Relaxed structures from a DFT study of Cu on W's site at the 1/2⟨111⟩ screw dislocation in W (Im-3m)

They can include metastable forms and reference structures, such as a clean host or a free molecule. Learned potentials proposed many of the starting structures, and made any amorphous part.

The defect in the dipole's cell (CuW692), relaxed in PBEsol with the first 510 atoms held:
693
Lattice="27.0911 -24.573 1.3645 27.0911 24.573 -1.3645 0 0 8.1959" pbc="T T T"
W 27.739 21.22 -1.048
W 14.846 12.286 -0.56
W 38.057 12.286 -0.622
W 18.725 10.058 -0.394
W 34.188 10.056 -0.444
W 18.725 14.513 -0.394
W 34.188 14.516 -0.444
W 18.73 5.598 -0.292
W 22.596 7.825 -0.271
W 30.321 7.82 -0.297
W 26.46 10.053 -0.285
W 22.595 12.285 -0.315
W 30.324 12.285 -0.341
W 26.46 14.517 -0.285
W 22.596 16.746 -0.27
W 30.321 16.75 -0.297
W 30.312 3.35 -0.165
W 26.457 5.587 -0.202
W 26.457 18.983 -0.201
W 30.312 21.222 -0.164
W 18.73 1.13 -0.056
W 9.648 3.382 -0.082
W 22.593 3.359 -0.137
W 44.512 5.593 -0.102
W 26.447 1.117 -0.048
W 26.448 23.455 -0.047
W 40.648 3.377 0.072
W 9.663 7.834 0.073
W 34.16 -3.37 0.227
W 14.889 -1.138 0.218
W 38.027 -1.144 0.23
W 40.638 7.83 0.151
W 47.11 -3.366 0.29
W 13.558 5.616 0.33
W 13.552 10.061 0.293
W 4.501 -1.111 0.377
W 43.255 -1.134 0.372
W 50.966 -1.122 0.412
W 36.764 5.599 0.416
W 36.767 10.057 0.356
W 36.767 14.515 0.355
W 14.84 -5.6 0.491
W 8.349 1.134 0.536
W 47.103 1.11 0.531
W 17.436 7.83 0.506
W 32.897 7.823 0.546
W 17.432 12.285 0.46
W 32.9 12.285 0.502
W 32.897 16.749 0.546
W 38.052 -10.062 0.614
W 38.046 -5.617 0.577
W 4.494 3.365 0.618
W 21.306 10.056 0.584
W 29.036 10.053 0.603
W 25.172 12.285 0.616
W 21.306 14.514 0.584
W 29.035 14.518 0.603
W 13.577 1.143 0.677
W 36.715 1.137 0.689
W 17.444 3.369 0.681
W 32.885 3.353 0.693
W 21.307 5.595 0.679
W 29.031 5.586 0.688
W 25.172 7.822 0.658
W 25.172 16.748 0.659
W 21.307 18.976 0.68
W 29.031 18.985 0.689
W 10.966 -7.831 0.756
W 41.941 -7.835 0.835
W 10.956 -3.378 0.835
W 25.167 3.355 0.781
W 43.236 3.365 0.773
W 25.166 21.217 0.783
W 21.302 1.125 0.865
W 29.02 1.113 0.852
W 8.365 5.604 0.854
W 43.219 7.826 0.924
W 7.092 -5.594 1.009
W 41.956 -3.383 0.989
W 17.446 -1.116 1.026
W 32.874 -1.131 0.963
W 45.821 -5.601 1.074
W 39.346 1.143 1.141
W 12.257 3.415 1.137
W 39.347 5.603 1.138
W 12.257 7.837 1.137
W 39.348 10.059 1.138
W 32.874 -18.973 1.198
W 49.684 -3.36 1.23
W 7.067 -1.116 1.246
W 36.739 -3.383 1.285
W 45.821 -1.131 1.311
W 16.141 10.059 1.327
W 35.477 12.286 1.317
W 16.141 14.512 1.328
W 36.754 -7.834 1.438
W 13.556 -3.378 1.437
W 3.211 1.126 1.408
W 49.675 1.114 1.422
W 16.149 5.603 1.419
W 35.477 7.826 1.351
W 35.476 16.746 1.351
W 13.547 -12.287 1.528
W 36.758 -12.287 1.467
W 13.547 -7.831 1.515
W 35.459 3.365 1.501
W 20.017 7.828 1.501
W 23.884 10.054 1.53
W 31.611 10.053 1.461
W 20.015 12.285 1.454
W 27.748 12.285 1.518
W 23.884 14.516 1.531
W 31.611 14.518 1.461
W 20.017 16.743 1.502
W 10.935 1.141 1.594
W 41.98 1.137 1.584
W 7.069 3.37 1.591
W 45.81 3.354 1.582
W 23.882 5.591 1.617
W 31.605 5.588 1.551
W 27.747 7.82 1.56
W 27.747 16.75 1.561
W 23.882 18.98 1.618
W 31.605 18.983 1.552
W 40.643 -10.062 1.658
W 40.648 -5.617 1.696
W 16.163 1.133 1.737
W 31.592 1.111 1.744
W 20.019 3.365 1.655
W 27.739 3.351 1.683
W 27.739 21.22 1.684
W 9.673 -5.6 1.781
W 23.876 1.121 1.778
W 27.728 -23.452 1.859
W 44.527 -7.831 1.871
W 35.441 -1.134 1.903
W 10.956 5.617 1.943
W 41.931 5.599 1.859
W 41.928 10.058 1.919
W 23.865 -21.221 1.955
W 44.535 -3.37 2.048
W 40.669 -1.142 2.046
W 5.793 -3.355 2.058
W 16.145 -3.365 2.138
W 9.624 -1.138 2.056
W 38.057 7.83 2.124
W 38.057 12.286 2.11
W 35.455 -5.603 2.22
W 1.929 -1.114 2.218
W 48.393 -1.127 2.232
W 38.048 3.378 2.202
W 14.85 7.834 2.201
W 14.846 12.286 2.172
W 35.463 -14.513 2.311
W 5.783 1.13 2.329
W 52.247 1.117 2.321
W 18.725 10.058 2.338
W 34.188 10.056 2.288
W 18.725 14.513 2.338
W 34.188 14.516 2.288
W 44.537 1.116 2.394
W 14.865 3.382 2.354
W 48.383 3.351 2.439
W 18.73 5.598 2.44
W 34.182 5.592 2.377
W 30.321 7.82 2.435
W 26.46 10.053 2.447
W 22.595 12.285 2.417
W 30.324 12.285 2.391
W 26.46 14.517 2.447
W 30.321 16.75 2.435
W 39.348 -12.287 2.501
W 12.256 -10.059 2.502
W 39.347 -7.838 2.502
W 12.257 -5.603 2.502
W 39.347 -3.416 2.502
W 12.258 -1.144 2.499
W 26.457 5.587 2.53
W 22.596 7.825 2.461
W 22.596 16.746 2.462
W 26.457 18.983 2.531
W 34.158 1.115 2.613
W 9.648 3.382 2.65
W 22.593 3.359 2.595
W 30.312 3.35 2.567
W 44.512 5.593 2.63
W 30.312 21.222 2.568
W 18.73 1.13 2.676
W 26.447 1.117 2.684
W 26.448 23.455 2.685
W 43.239 -5.604 2.786
W 40.648 3.377 2.804
W 9.663 7.834 2.805
W 26.437 -21.217 2.856
W 8.368 -3.366 2.867
W 40.638 7.83 2.883
W 34.16 -3.37 2.959
W 47.11 -3.366 3.022
W 14.889 -1.138 2.95
W 38.027 -1.144 2.962
W 13.552 10.061 3.025
W 34.168 -16.743 3.132
W 4.501 -1.111 3.109
W 43.255 -1.134 3.104
W 50.966 -1.122 3.144
W 13.558 5.616 3.062
W 36.764 5.599 3.148
W 36.767 10.057 3.088
W 36.767 14.515 3.087
W 14.84 -5.6 3.223
W 17.436 7.83 3.238
W 17.432 12.285 3.192
W 32.9 12.285 3.234
W 38.052 -14.512 3.345
W 38.052 -10.062 3.346
W 38.046 -5.617 3.309
W 8.349 1.134 3.268
W 47.103 1.11 3.263
W 32.897 7.823 3.278
W 21.306 10.056 3.316
W 29.036 10.053 3.335
W 25.172 12.285 3.348
W 21.306 14.514 3.316
W 29.035 14.518 3.335
W 32.897 16.749 3.278
W 13.577 1.143 3.409
W 36.715 1.138 3.421
W 4.494 3.365 3.35
W 17.444 3.369 3.413
W 32.885 3.353 3.425
W 21.307 5.595 3.411
W 29.031 5.586 3.42
W 25.172 7.822 3.39
W 25.172 16.748 3.391
W 21.307 18.976 3.412
W 29.031 18.985 3.421
W 10.966 -7.831 3.488
W 25.167 3.355 3.513
W 43.236 3.365 3.505
W 25.166 21.217 3.515
W 41.941 -7.835 3.567
W 10.956 -3.378 3.567
W 21.302 1.125 3.597
W 29.02 1.113 3.584
W 8.365 5.604 3.586
W 7.092 -5.594 3.741
W 41.956 -3.383 3.721
W 32.874 -1.131 3.695
W 43.219 7.826 3.656
W 29.011 -21.213 3.774
W 45.821 -5.601 3.806
W 17.446 -1.116 3.758
W 32.874 -18.973 3.93
W 39.346 1.143 3.873
W 12.257 3.415 3.869
W 39.347 5.603 3.87
W 12.257 7.837 3.869
W 39.348 10.059 3.87
W 36.739 -3.383 4.017
W 49.684 -3.36 3.962
W 7.067 -1.116 3.978
W 45.821 -1.131 4.042
W 35.477 12.286 4.049
W 3.211 1.126 4.14
W 35.477 7.826 4.083
W 16.141 10.059 4.059
W 16.141 14.512 4.06
W 35.476 16.746 4.083
W 36.758 -12.287 4.199
W 13.547 -7.831 4.247
W 36.754 -7.834 4.17
W 13.556 -3.378 4.169
W 49.675 1.114 4.154
W 35.459 3.365 4.233
W 16.149 5.603 4.151
W 20.017 7.828 4.233
W 31.611 10.053 4.193
W 20.015 12.285 4.186
W 31.611 14.518 4.193
W 20.017 16.743 4.234
W 13.547 -12.287 4.26
W 10.935 1.141 4.326
W 41.98 1.137 4.316
W 7.069 3.37 4.323
W 45.811 3.354 4.314
W 23.882 5.591 4.349
W 31.605 5.588 4.283
W 27.747 7.82 4.292
W 23.884 10.054 4.262
W 27.748 12.285 4.25
W 23.884 14.516 4.263
W 27.747 16.75 4.293
W 31.605 18.983 4.283
W 40.643 -10.062 4.39
W 40.648 -5.617 4.428
W 20.019 3.365 4.387
W 27.739 3.351 4.415
W 23.882 18.98 4.35
W 27.739 21.22 4.416
W 9.673 -5.6 4.513
W 16.163 1.133 4.469
W 23.876 1.121 4.51
W 31.592 1.111 4.475
W 27.728 -23.452 4.591
W 44.527 -7.831 4.603
W 35.441 -1.134 4.635
W 41.931 5.599 4.591
W 23.865 -21.221 4.687
W 10.956 5.617 4.675
W 41.928 10.058 4.651
W 5.793 -3.355 4.79
W 44.535 -3.37 4.78
W 9.624 -1.138 4.788
W 40.669 -1.142 4.778
W 38.057 12.286 4.842
W 16.145 -3.365 4.87
W 38.048 3.378 4.934
W 14.85 7.834 4.933
W 38.057 7.83 4.856
W 14.846 12.286 4.904
W 35.463 -14.513 5.043
W 35.455 -5.603 4.952
W 1.929 -1.114 4.95
W 48.393 -1.127 4.964
W 34.188 10.056 5.02
W 34.188 14.516 5.02
W 5.783 1.13 5.061
W 44.537 1.116 5.126
W 52.247 1.117 5.053
W 14.865 3.382 5.086
W 34.182 5.592 5.109
W 18.725 10.058 5.07
W 22.595 12.285 5.149
W 30.324 12.285 5.123
W 18.725 14.513 5.07
W 39.348 -12.287 5.233
W 12.256 -10.059 5.234
W 39.347 -7.838 5.234
W 12.257 -5.603 5.234
W 39.347 -3.416 5.234
W 12.258 -1.144 5.231
W 48.383 3.351 5.171
W 18.73 5.598 5.172
W 22.596 7.825 5.193
W 30.321 7.82 5.167
W 26.46 10.053 5.179
W 26.46 14.517 5.179
W 22.596 16.746 5.194
W 30.321 16.75 5.167
W 34.158 1.115 5.345
W 22.593 3.359 5.327
W 30.312 3.35 5.299
W 26.457 5.587 5.262
W 26.457 18.983 5.263
W 30.312 21.222 5.3
W 18.73 1.13 5.408
W 26.447 1.117 5.416
W 9.648 3.382 5.382
W 44.512 5.593 5.362
W 26.448 23.455 5.417
W 43.239 -5.604 5.518
W 40.648 3.377 5.536
W 9.663 7.834 5.537
W 26.437 -21.217 5.588
W 8.368 -3.366 5.599
W 40.638 7.83 5.615
W 34.16 -3.37 5.691
W 14.889 -1.138 5.682
W 38.027 -1.144 5.694
W 47.11 -3.366 5.754
W 4.501 -1.111 5.841
W 43.255 -1.134 5.836
W 13.558 5.616 5.794
W 13.552 10.061 5.757
W 36.767 10.057 5.819
W 36.767 14.515 5.819
W 34.168 -16.743 5.864
W 50.966 -1.122 5.876
W 36.764 5.599 5.88
W 17.432 12.285 5.924
W 14.84 -5.6 5.955
W 38.046 -5.617 6.041
W 8.349 1.134 6
W 47.103 1.11 5.995
W 17.436 7.83 5.97
W 32.897 7.823 6.01
W 21.306 10.056 6.048
W 32.9 12.285 5.966
W 21.306 14.514 6.048
W 32.897 16.749 6.01
W 38.052 -14.512 6.077
W 38.052 -10.062 6.078
W 13.577 1.143 6.141
W 4.494 3.365 6.082
W 17.444 3.369 6.145
W 21.307 5.595 6.143
W 25.172 7.822 6.122
W 29.036 10.053 6.067
W 25.172 12.285 6.08
W 29.035 14.518 6.067
W 25.172 16.748 6.123
W 21.307 18.976 6.144
W 10.966 -7.831 6.22
W 36.715 1.138 6.153
W 25.167 3.355 6.245
W 32.885 3.353 6.157
W 43.236 3.365 6.237
W 29.031 5.586 6.152
W 29.031 18.985 6.153
W 25.166 21.217 6.247
W 41.941 -7.835 6.299
W 10.956 -3.378 6.299
W 21.302 1.125 6.329
W 29.02 1.113 6.316
W 8.365 5.604 6.318
W 32.874 -1.131 6.427
W 43.219 7.826 6.388
W 29.011 -21.213 6.506
W 7.092 -5.594 6.473
W 45.821 -5.601 6.538
W 41.956 -3.383 6.453
W 17.446 -1.116 6.49
W 39.346 1.143 6.604
W 12.257 3.415 6.601
W 39.347 5.603 6.602
W 12.257 7.837 6.601
W 39.348 10.059 6.602
W 32.874 -18.973 6.662
W 36.739 -3.383 6.749
W 49.684 -3.36 6.693
W 7.067 -1.116 6.71
W 45.821 -1.131 6.774
W 35.477 7.826 6.815
W 16.141 10.059 6.791
W 35.477 12.286 6.781
W 16.141 14.512 6.792
W 35.476 16.746 6.815
W 36.758 -12.287 6.931
W 36.754 -7.834 6.902
W 13.556 -3.378 6.901
W 3.211 1.126 6.872
W 49.675 1.114 6.886
W 16.149 5.603 6.883
W 31.611 10.053 6.925
W 20.015 12.285 6.918
W 31.611 14.518 6.926
W 13.547 -12.287 6.992
W 13.547 -7.831 6.979
W 41.98 1.137 7.048
W 35.459 3.365 6.965
W 45.81 3.354 7.046
W 31.605 5.588 7.015
W 20.017 7.828 6.965
W 27.747 7.82 7.024
W 23.884 10.054 6.994
W 27.748 12.285 6.982
W 23.884 14.516 6.995
W 20.017 16.743 6.966
W 27.747 16.75 7.025
W 31.605 18.983 7.016
W 40.643 -10.062 7.122
W 10.935 1.141 7.058
W 7.069 3.37 7.055
W 20.019 3.365 7.119
W 27.739 3.351 7.147
W 23.882 5.591 7.081
W 23.882 18.98 7.082
W 9.673 -5.6 7.245
W 40.648 -5.617 7.16
W 16.163 1.133 7.201
W 23.876 1.121 7.242
W 31.592 1.111 7.208
W 27.728 -23.452 7.323
W 44.527 -7.831 7.335
W 41.931 5.599 7.323
W 23.865 -21.221 7.419
W 35.441 -1.134 7.367
W 10.956 5.617 7.407
W 41.928 10.058 7.383
W 5.793 -3.355 7.522
W 44.535 -3.37 7.512
W 9.624 -1.138 7.52
W 40.669 -1.142 7.51
W 16.145 -3.365 7.602
W 38.057 7.83 7.588
W 35.455 -5.603 7.684
W 1.929 -1.114 7.682
W 48.393 -1.127 7.696
W 38.048 3.378 7.666
W 14.85 7.834 7.665
W 35.463 -14.513 7.775
W 5.783 1.13 7.793
W 52.247 1.117 7.785
W 14.865 3.382 7.819
W 34.182 5.592 7.841
W 44.537 1.116 7.858
W 48.383 3.351 7.903
W 39.348 -12.287 7.966
W 12.256 -10.059 7.966
W 39.347 -7.838 7.966
W 12.257 -5.603 7.966
W 39.347 -3.416 7.966
W 12.258 -1.144 7.963
W 34.158 1.115 8.077
W 43.239 -5.604 8.25
W 26.437 -21.217 8.32
W 8.368 -3.366 8.331
W 34.168 -16.743 8.596
W 38.052 -14.512 8.809
W 29.011 -21.213 9.238
W 18.72 -3.356 0.215
W 47.091 5.59 0.723
W 29.009 -3.363 1.042
W 25.157 -1.12 0.955
W 25.147 -18.982 1.108
W 25.146 -5.595 1.106
W 21.293 -3.354 1.073
W 21.284 -16.748 1.206
W 29.007 -16.744 1.177
W 25.144 -14.511 1.192
W 21.286 -12.282 1.249
W 29.005 -12.284 1.223
Cu 25.159 -10.054 1.191
W 21.286 -7.823 1.204
W 29.002 -7.83 1.177
W 32.872 -5.6 1.199
W 32.877 -14.513 1.301
W 17.419 -10.056 1.349
W 32.876 -10.059 1.302
W 17.423 -5.593 1.262
W 17.418 -14.515 1.351
W 20.013 -1.112 1.895
W 27.728 -1.123 1.861
W 27.721 -18.979 2.021
W 27.719 -5.596 2.023
W 23.866 -3.357 1.954
W 31.584 -3.367 1.984
W 23.858 -16.746 2.079
W 31.586 -16.743 2.137
W 27.719 -14.515 2.112
W 23.854 -12.288 2.123
W 27.725 -10.058 2.109
W 23.852 -7.819 2.076
W 31.582 -7.83 2.137
W 20.002 -5.591 2.086
W 19.997 -14.515 2.177
W 31.585 -12.285 2.184
W 19.996 -10.054 2.182
W 16.129 -12.286 2.321
W 35.463 -10.06 2.311
W 16.13 -7.827 2.288
W 22.584 -1.115 2.786
W 30.301 -1.128 2.774
W 22.574 -5.59 2.949
W 18.72 -3.354 2.946
W 26.437 -3.361 2.857
W 22.573 -18.985 2.951
W 30.296 -18.975 2.96
W 26.432 -16.745 2.981
W 22.57 -14.515 3.036
W 26.416 -12.26 3.007
W 22.599 -10.053 3.019
W 26.412 -7.857 2.957
W 30.293 -5.599 2.959
W 18.708 -16.749 3.094
W 30.295 -14.513 3.055
W 18.708 -12.284 3.138
W 30.296 -10.057 3.055
W 18.71 -7.825 3.093
W 34.168 -7.831 3.133
W 34.171 -12.286 3.179
W 14.839 -10.058 3.283
W 47.091 5.591 3.455
W 25.157 -1.121 3.687
W 25.147 -18.981 3.84
W 25.148 -5.593 3.839
W 21.293 -3.353 3.804
W 29.009 -3.362 3.775
W 21.284 -16.748 3.937
W 29.007 -16.745 3.91
W 25.145 -14.514 3.926
W 25.143 -10.057 3.933
W 21.284 -7.824 3.937
W 29.004 -7.827 3.909
W 32.872 -5.601 3.931
W 32.877 -14.513 4.033
W 21.281 -12.283 3.983
W 29.006 -12.286 3.957
W 32.876 -10.059 4.034
W 17.424 -5.594 3.994
W 17.418 -14.515 4.083
W 17.419 -10.056 4.082
W 20.013 -1.113 4.627
W 27.728 -1.124 4.593
W 27.714 -5.604 4.748
W 23.865 -3.355 4.685
W 31.584 -3.367 4.716
W 27.72 -18.979 4.753
W 23.857 -16.748 4.81
W 27.713 -14.506 4.838
W 27.716 -10.056 4.837
W 23.858 -7.825 4.805
W 20.002 -5.589 4.818
W 31.586 -16.743 4.869
W 19.996 -14.517 4.909
W 23.857 -12.283 4.851
W 31.587 -12.284 4.916
W 20.005 -10.054 4.908
W 31.584 -7.831 4.869
W 35.462 -10.06 5.043
W 16.129 -7.826 5.02
W 16.129 -12.287 5.054
W 22.585 -1.115 5.519
W 30.302 -1.128 5.506
W 26.438 -3.359 5.589
W 22.574 -18.984 5.683
W 30.296 -18.975 5.692
W 26.433 -16.746 5.714
W 26.43 -7.825 5.712
W 22.579 -5.597 5.684
W 30.293 -5.597 5.692
W 18.72 -3.355 5.678
W 18.708 -16.748 5.825
W 22.575 -14.506 5.772
W 30.295 -14.515 5.788
W 26.43 -12.284 5.76
W 22.572 -10.053 5.773
W 30.285 -10.057 5.79
W 18.709 -7.825 5.826
W 18.707 -12.284 5.871
W 34.17 -12.286 5.911
W 34.166 -7.83 5.865
W 14.839 -10.058 6.016
W 47.091 5.591 6.187
W 25.157 -1.121 6.419
W 21.293 -3.353 6.535
W 29.009 -3.363 6.506
W 25.147 -18.981 6.573
W 29.007 -16.744 6.641
W 25.144 -10.052 6.646
W 29.006 -7.829 6.639
W 25.145 -5.591 6.567
W 21.284 -16.749 6.669
W 25.142 -14.514 6.655
W 21.284 -12.285 6.712
W 29.008 -12.283 6.686
W 21.285 -7.821 6.666
W 17.424 -5.594 6.727
W 32.871 -5.6 6.663
W 17.418 -14.515 6.815
W 32.877 -14.513 6.765
W 17.419 -10.056 6.814
W 32.877 -10.059 6.765
W 27.729 -1.122 7.324
W 23.865 -3.356 7.418
W 31.584 -3.366 7.447
W 20.013 -1.113 7.359
W 27.721 -18.98 7.485
W 23.858 -16.747 7.543
W 27.72 -5.594 7.484
W 31.586 -16.744 7.601
W 19.997 -14.516 7.642
W 27.718 -14.515 7.573
W 23.873 -12.253 7.606
W 31.586 -12.284 7.649
W 19.997 -10.054 7.643
W 27.685 -10.056 7.591
W 23.871 -7.847 7.557
W 31.583 -7.83 7.601
W 20.002 -5.59 7.55
W 16.128 -12.286 7.786
W 35.462 -10.06 7.775
W 16.128 -7.827 7.752
W 30.302 -1.127 8.238
W 26.436 -3.361 8.321
W 22.585 -1.116 8.251
W 22.574 -18.984 8.415
W 30.296 -18.975 8.424
W 26.431 -16.744 8.445
W 26.433 -7.818 8.44
W 22.574 -5.589 8.41
W 30.293 -5.599 8.424
W 22.571 -14.515 8.498
W 30.295 -14.512 8.519
W 26.435 -12.29 8.488
W 22.567 -10.051 8.502
W 30.295 -10.057 8.516
W 18.708 -16.748 8.558
W 18.709 -12.284 8.602
W 34.17 -12.286 8.643
W 18.711 -7.825 8.557
W 34.166 -7.83 8.597
W 14.839 -10.058 8.748
